Relaxed structures: Fd-3m Si(110) on Fm-3m K2O(110)

4 cells of Si(110) on 3 of K2O(110), with [1-10] along [1-1-2]; the film is strained by +1.0% and +1.0% in the plane and −0.4% along its normal. The learned potential PET-MAD placed the film on the substrate, for up to three pairs of terminations. DFT then relaxed up to 6 Å on each side of the interface, with the rest of the substrate held and the rest of the film rigid, and the same atoms of each slab alone.

The interface (H8K54O27Si96), relaxed in r2SCAN+rVV10:
185
Lattice="4.477 6.3315 0 -8.9541 6.3315 0 0 0 56" pbc="T T F"
K -6.712 4.839 6.861
K -2.235 4.839 6.861
K 2.242 4.839 6.861
K -6.715 7.825 6.862
K -2.237 7.825 6.862
K 2.24 7.825 6.862
O -4.48 6.33 7.139
O -0.002 6.33 7.139
O 4.475 6.33 7.139
O -2.243 3.165 9.054
O 2.234 3.165 9.054
O -2.243 9.497 9.054
K -0.002 1.598 9.186
K -4.476 4.733 9.19
K 0.001 4.733 9.19
K -4.479 7.929 9.186
K -0.002 7.929 9.186
K -4.476 11.064 9.19
O 0 0 11.402
K -2.239 1.583 11.402
K -6.716 4.749 11.402
K -2.239 4.749 11.402
K 2.239 4.749 11.402
O -4.477 6.332 11.402
O 0 6.332 11.402
K -6.716 7.914 11.402
K -2.239 7.914 11.402
K 0 1.583 13.641
O -2.239 3.166 13.641
O 2.239 3.166 13.641
K -4.477 4.749 13.641
K 0 4.749 13.641
K -4.477 7.914 13.641
K 0 7.914 13.641
O -2.239 9.497 13.641
K -4.477 11.08 13.641
O 0 0 15.879
K -2.239 1.583 15.879
K -6.716 4.749 15.879
K -2.239 4.749 15.879
K 2.239 4.749 15.879
O -4.477 6.332 15.879
O 0 6.332 15.879
K -6.716 7.914 15.879
K -2.239 7.914 15.879
K 0 1.583 18.118
O -2.239 3.166 18.118
O 2.239 3.166 18.118
K -4.477 4.749 18.118
K 0 4.749 18.118
K -4.477 7.914 18.118
K 0 7.914 18.118
O -2.239 9.497 18.118
K -4.477 11.08 18.118
K -2.146 4.787 20.299
K -6.471 7.94 20.326
K -2.354 11.084 20.289
K 2.291 4.829 20.439
O -4.448 6.342 20.356
O -0.003 6.256 20.431
O -8.89 6.401 20.395
K 1.987 7.9 20.413
K -2.155 7.888 20.49
K 0.066 2.232 21.783
K -4.53 4.58 22.177
O -2.246 3.239 22.455
O -6.587 9.614 22.558
O -2.235 9.551 22.589
K -4.417 8.006 22.831
K -4.288 11.22 22.766
K -0.05 4.945 23.025
K -0.039 8.076 23.415
K -1.343 1.562 24.472
K -2.837 4.861 24.579
K -7.074 8.136 24.682
K -1.725 10.622 24.982
K 2.646 4.71 25.123
O -1 6.401 25.121
O -4.887 6.47 25.293
O -8.382 6.036 25.375
K -2.789 7.928 25.722
Si -0.554 5.917 26.648
Si -0.787 3.572 26.745
Si -3.166 2.856 26.806
Si -7.782 6.011 26.92
Si -5.434 6.697 26.863
Si 1.511 6.886 26.946
Si -5.316 9.049 27.2
Si -3.417 10.144 27.778
Si -1.895 6.681 28.609
Si -4.185 5.958 28.74
Si 0.202 0.607 28.846
Si 0.171 2.951 28.781
Si -4.078 3.619 28.81
Si 2.395 3.703 28.901
Si 2.503 6.06 28.859
Si -1.751 9.032 28.853
Si -0.868 3.669 30.743
Si -7.547 6.047 30.677
Si -0.872 6.017 30.669
Si -5.302 6.809 30.666
Si 1.357 6.815 30.743
Si -5.346 9.175 30.718
Si -3.117 9.991 30.65
Si -3.063 2.84 30.755
Si 0.259 0.485 32.618
Si 0.267 2.854 32.619
Si -4.218 3.651 32.618
Si 2.498 3.651 32.618
Si -4.21 6.02 32.619
Si 2.506 6.02 32.619
Si -1.979 6.817 32.618
Si -1.971 9.186 32.619
Si -3.09 2.854 34.531
Si -0.86 3.651 34.53
Si -7.567 6.02 34.531
Si -0.852 6.02 34.531
Si -5.337 6.817 34.53
Si 1.379 6.817 34.53
Si -5.329 9.186 34.531
Si -3.099 9.983 34.53
Si 0.259 0.485 36.443
Si 0.267 2.854 36.444
Si -4.218 3.651 36.443
Si 2.498 3.651 36.443
Si -4.21 6.02 36.444
Si 2.506 6.02 36.444
Si -1.979 6.817 36.443
Si -1.971 9.186 36.444
Si -3.09 2.854 38.356
Si -0.86 3.651 38.355
Si -7.567 6.02 38.356
Si -0.852 6.02 38.356
Si -5.337 6.817 38.355
Si 1.379 6.817 38.355
Si -5.329 9.186 38.356
Si -3.099 9.983 38.355
Si 0.259 0.485 40.268
Si 0.267 2.854 40.268
Si -4.218 3.651 40.268
Si 2.498 3.651 40.268
Si -4.21 6.02 40.268
Si 2.506 6.02 40.268
Si -1.979 6.817 40.268
Si -1.971 9.186 40.268
Si -3.09 2.854 42.181
Si -0.86 3.651 42.18
Si -7.567 6.02 42.181
Si -0.852 6.02 42.181
Si -5.337 6.817 42.18
Si 1.379 6.817 42.18
Si -5.329 9.186 42.181
Si -3.099 9.983 42.18
Si 0.259 0.49 44.086
Si 0.269 2.856 44.086
Si -4.218 3.656 44.086
Si 2.497 3.656 44.086
Si -4.208 6.022 44.086
Si 2.507 6.022 44.086
Si -1.98 6.821 44.086
Si -1.97 9.188 44.086
Si -3.085 2.857 45.988
Si -0.863 3.658 45.989
Si -7.562 6.023 45.988
Si -0.847 6.023 45.988
Si -5.34 6.824 45.989
Si 1.376 6.824 45.989
Si -5.324 9.188 45.988
Si -3.102 9.99 45.989
Si 0.248 0.502 47.87
Si 0.281 2.852 47.871
Si -4.229 3.667 47.87
Si 2.486 3.667 47.87
Si -4.196 6.017 47.871
Si 2.52 6.017 47.871
Si -1.991 6.833 47.87
Si -1.958 9.183 47.871
H -3.536 3.18 49.101
H -0.412 3.342 49.101
H -8.013 6.346 49.101
H -1.297 6.346 49.101
H -4.889 6.508 49.101
H 1.827 6.508 49.101
H -5.774 9.512 49.101
H -2.65 9.674 49.101

The strained slab of Fd-3m Si(110) alone (H8Si96), relaxed in r2SCAN+rVV10:
104
Lattice="4.477 6.3315 0 -8.9541 6.3315 0 0 0 35.84" pbc="T T F"
Si -0.675 3.586 6.728
Si -5.152 6.752 6.729
Si 1.563 6.752 6.73
Si -2.914 9.918 6.73
Si -2.706 2.648 7.407
Si -7.183 5.814 7.407
Si -0.468 5.813 7.407
Si -4.945 8.979 7.408
Si 0.29 0.53 8.817
Si 0.322 2.881 8.766
Si -4.187 3.696 8.817
Si 2.528 3.695 8.817
Si -4.155 6.047 8.766
Si 2.561 6.047 8.766
Si -1.949 6.861 8.816
Si -1.916 9.213 8.766
Si -3.006 2.861 10.719
Si -0.773 3.657 10.707
Si -7.483 6.027 10.719
Si -0.768 6.027 10.719
Si -5.25 6.822 10.707
Si 1.465 6.822 10.707
Si -5.244 9.192 10.719
Si -3.011 9.988 10.707
Si 0.336 0.498 12.632
Si 0.344 2.867 12.633
Si -4.141 3.664 12.632
Si 2.574 3.664 12.632
Si -4.133 6.033 12.633
Si 2.583 6.033 12.633
Si -1.903 6.83 12.632
Si -1.894 9.199 12.633
Si -3.014 2.867 14.545
Si -0.783 3.664 14.544
Si -7.491 6.033 14.545
Si -0.775 6.033 14.545
Si -5.26 6.83 14.544
Si 1.455 6.83 14.544
Si -5.252 9.199 14.545
Si -3.022 9.996 14.544
Si 0.336 0.498 16.457
Si 0.344 2.867 16.458
Si -4.141 3.664 16.457
Si 2.574 3.664 16.457
Si -4.133 6.033 16.458
Si 2.583 6.033 16.458
Si -1.903 6.83 16.457
Si -1.894 9.199 16.458
Si -3.014 2.867 18.37
Si -0.783 3.664 18.369
Si -7.491 6.033 18.37
Si -0.775 6.033 18.37
Si -5.26 6.83 18.369
Si 1.455 6.83 18.369
Si -5.252 9.199 18.37
Si -3.022 9.996 18.369
Si 0.336 0.498 20.282
Si 0.344 2.867 20.282
Si -4.141 3.664 20.282
Si 2.574 3.664 20.282
Si -4.133 6.033 20.282
Si 2.583 6.033 20.282
Si -1.903 6.83 20.282
Si -1.894 9.199 20.282
Si -3.014 2.867 22.195
Si -0.783 3.664 22.194
Si -7.491 6.033 22.195
Si -0.775 6.033 22.195
Si -5.26 6.83 22.194
Si 1.455 6.83 22.194
Si -5.252 9.199 22.195
Si -3.022 9.996 22.194
Si 0.335 0.503 24.1
Si 0.346 2.869 24.1
Si -4.142 3.669 24.1
Si 2.574 3.669 24.1
Si -4.132 6.035 24.1
Si 2.584 6.035 24.1
Si -1.903 6.834 24.1
Si -1.893 9.201 24.1
Si -3.009 2.87 26.002
Si -0.786 3.671 26.003
Si -7.486 6.036 26.002
Si -0.77 6.036 26.002
Si -5.263 6.837 26.003
Si 1.452 6.837 26.003
Si -5.247 9.201 26.002
Si -3.025 10.003 26.003
Si 0.324 0.515 27.884
Si 0.358 2.865 27.885
Si -4.153 3.68 27.884
Si 2.563 3.68 27.884
Si -4.119 6.03 27.885
Si 2.596 6.03 27.885
Si -1.914 6.846 27.884
Si -1.881 9.196 27.885
H -3.459 3.193 29.115
H -0.335 3.355 29.115
H -7.936 6.359 29.115
H -1.221 6.359 29.115
H -4.812 6.521 29.115
H 1.903 6.521 29.115
H -5.698 9.525 29.115
H -2.574 9.687 29.115
